Relaxed structures: Fm-3m Al(111) on Fm-3m Cu(111)

7 cells of Al(111) on 9 of Cu(111), with [12-3] along [10-1]; the film is strained by +1.8% and +1.8% in the plane and −1.2% along its normal. The learned potential PET-MAD placed the film on the substrate, for up to three pairs of terminations. DFT then relaxed up to 6 Å on each side of the interface, with the rest of the substrate held and the rest of the film rigid, and the same atoms of each slab alone.

The interface (Al42Cu54), relaxed in r2SCAN+rVV10:
96
Lattice="7.5718 0 0 -3.7859 6.5574 0 0 0 38.4" pbc="T T F"
Cu 1.262 0.724 7.374
Cu 3.786 0.724 7.374
Cu 6.31 0.724 7.374
Cu 0.001 2.909 7.374
Cu 2.524 2.909 7.374
Cu 5.048 2.909 7.374
Cu -1.261 5.095 7.374
Cu 1.262 5.095 7.374
Cu 3.786 5.095 7.374
Cu 0 1.452 9.402
Cu 2.524 1.452 9.402
Cu 5.048 1.452 9.402
Cu -1.262 3.638 9.402
Cu 1.262 3.638 9.402
Cu 3.786 3.638 9.402
Cu -2.524 5.824 9.402
Cu 0 5.824 9.402
Cu 2.524 5.824 9.402
Cu 0.005 0.002 11.434
Cu 2.529 0.002 11.434
Cu 5.053 0.002 11.434
Cu -1.257 2.188 11.434
Cu 1.267 2.188 11.434
Cu 3.791 2.188 11.434
Cu -2.519 4.374 11.434
Cu 0.005 4.374 11.434
Cu 2.529 4.374 11.434
Cu 1.268 0.735 13.492
Cu 3.79 0.734 13.477
Cu 6.308 0.718 13.486
Cu 0.008 2.916 13.472
Cu 2.549 2.918 13.483
Cu 5.057 2.914 13.486
Cu -1.265 5.116 13.48
Cu 1.268 5.103 13.484
Cu 3.793 5.103 13.512
Cu -0.041 1.447 15.51
Cu 2.535 1.463 15.543
Cu 5.033 1.45 15.538
Cu 1.299 3.62 15.492
Cu -1.254 3.683 15.495
Cu -0.002 5.854 15.521
Cu 3.83 3.644 15.583
Cu 2.509 5.802 15.581
Cu -2.535 5.868 15.582
Cu 1.171 2.107 17.521
Cu 6.242 2.301 17.518
Cu 0.113 4.371 17.469
Cu 2.561 0.007 17.664
Cu 5.057 0.016 17.664
Cu 7.478 0.012 17.68
Cu 3.757 2.174 17.687
Cu 2.57 4.274 17.653
Cu -2.446 4.474 17.664
Al -0.87 1.561 19.728
Al 1.773 2.721 19.733
Al -0.583 4.426 19.727
Al 2.237 5.457 19.744
Al -2.592 6.304 19.748
Al 3.859 0.705 19.761
Al 4.399 3.475 19.751
Al 5.492 0.398 22.014
Al 0.652 1.344 22.008
Al 3.336 2.272 22.022
Al -1.535 3.183 22.006
Al 1.148 4.161 22.002
Al 3.868 5.077 22.012
Al -1.007 6.019 22.017
Al 7.115 0.086 24.313
Al 2.247 1.023 24.313
Al 4.951 1.959 24.313
Al 0.084 2.896 24.313
Al 2.788 3.833 24.313
Al -2.079 4.77 24.313
Al 0.625 5.707 24.313
Al 3.87 0.71 26.582
Al 6.574 1.647 26.582
Al 1.706 2.584 26.582
Al 4.411 3.521 26.582
Al -0.457 4.457 26.582
Al 2.247 5.394 26.582
Al -2.62 6.331 26.582
Al 5.496 0.394 28.848
Al 0.628 1.331 28.848
Al 3.332 2.268 28.848
Al -1.535 3.205 28.848
Al 1.169 4.141 28.848
Al 3.873 5.078 28.848
Al -0.994 6.015 28.848
Al 7.117 0.076 31.142
Al 2.249 1.012 31.142
Al 4.953 1.949 31.142
Al 0.086 2.886 31.142
Al 2.79 3.823 31.142
Al -2.078 4.76 31.142
Al 0.626 5.696 31.142

The strained slab of Fm-3m Al(111) alone (Al42), relaxed in r2SCAN+rVV10:
42
Lattice="7.5718 0 0 -3.7859 6.5574 0 0 0 25.6" pbc="T T F"
Al 3.896 0.711 7.056
Al 6.6 1.648 7.056
Al 1.732 2.584 7.056
Al 4.437 3.521 7.056
Al -0.431 4.458 7.056
Al 2.273 5.395 7.056
Al -2.594 6.331 7.056
Al 5.498 0.401 9.37
Al 0.63 1.337 9.37
Al 3.334 2.274 9.37
Al -1.533 3.211 9.37
Al 1.171 4.148 9.37
Al 3.875 5.084 9.37
Al -0.992 6.021 9.37
Al 7.115 0.095 11.666
Al 2.248 1.031 11.666
Al 4.952 1.968 11.666
Al 0.084 2.905 11.666
Al 2.788 3.842 11.666
Al -2.079 4.779 11.666
Al 0.625 5.715 11.666
Al 3.87 0.719 13.935
Al 6.574 1.656 13.935
Al 1.707 2.593 13.935
Al 4.411 3.53 13.935
Al -0.457 4.466 13.935
Al 2.247 5.403 13.935
Al -2.62 6.34 13.935
Al 5.496 0.403 16.201
Al 0.628 1.34 16.201
Al 3.333 2.277 16.201
Al -1.535 3.213 16.201
Al 1.169 4.15 16.201
Al 3.873 5.087 16.201
Al -0.994 6.024 16.201
Al 7.117 0.084 18.495
Al 2.249 1.021 18.495
Al 4.953 1.958 18.495
Al 0.086 2.895 18.495
Al 2.79 3.832 18.495
Al -2.078 4.768 18.495
Al 0.627 5.705 18.495
